Relaxed crystal structures

MgNiSiO4 (Pnma), relaxed in r2SCAN+U:
{"group": "Pnma", "cell": {"a": 10.073, "b": 5.961, "c": 4.755}, "sites": [["Mg", "4a", 0, 0, 0], ["Ni", "4c", 0.2262, 0.25, 0.4954], ["Si", "4c", 0.405, 0.25, 0.9288], ["O", "4c", 0.0538, 0.25, 0.7208], ["O", "4c", 0.4092, 0.25, 0.2681], ["O", "8d", 0.1639, 0.5313, 0.2768]]}

Mg3(AsO4)2 (Cmce), relaxed in r2SCAN+U:
{"group": "Cmce", "cell": {"a": 6.02, "b": 11.293, "c": 8.195}, "sites": [["Mg", "4a", 0, 0, 0], ["Mg", "8e", 0.25, 0.1391, 0.25], ["As", "8f", 0, 0.1208, 0.6156], ["O", "8f", 0, 0.0004, 0.749], ["O", "8f", 0, 0.2457, 0.7275], ["O", "16g", 0.2314, 0.1187, 0.5001]]}
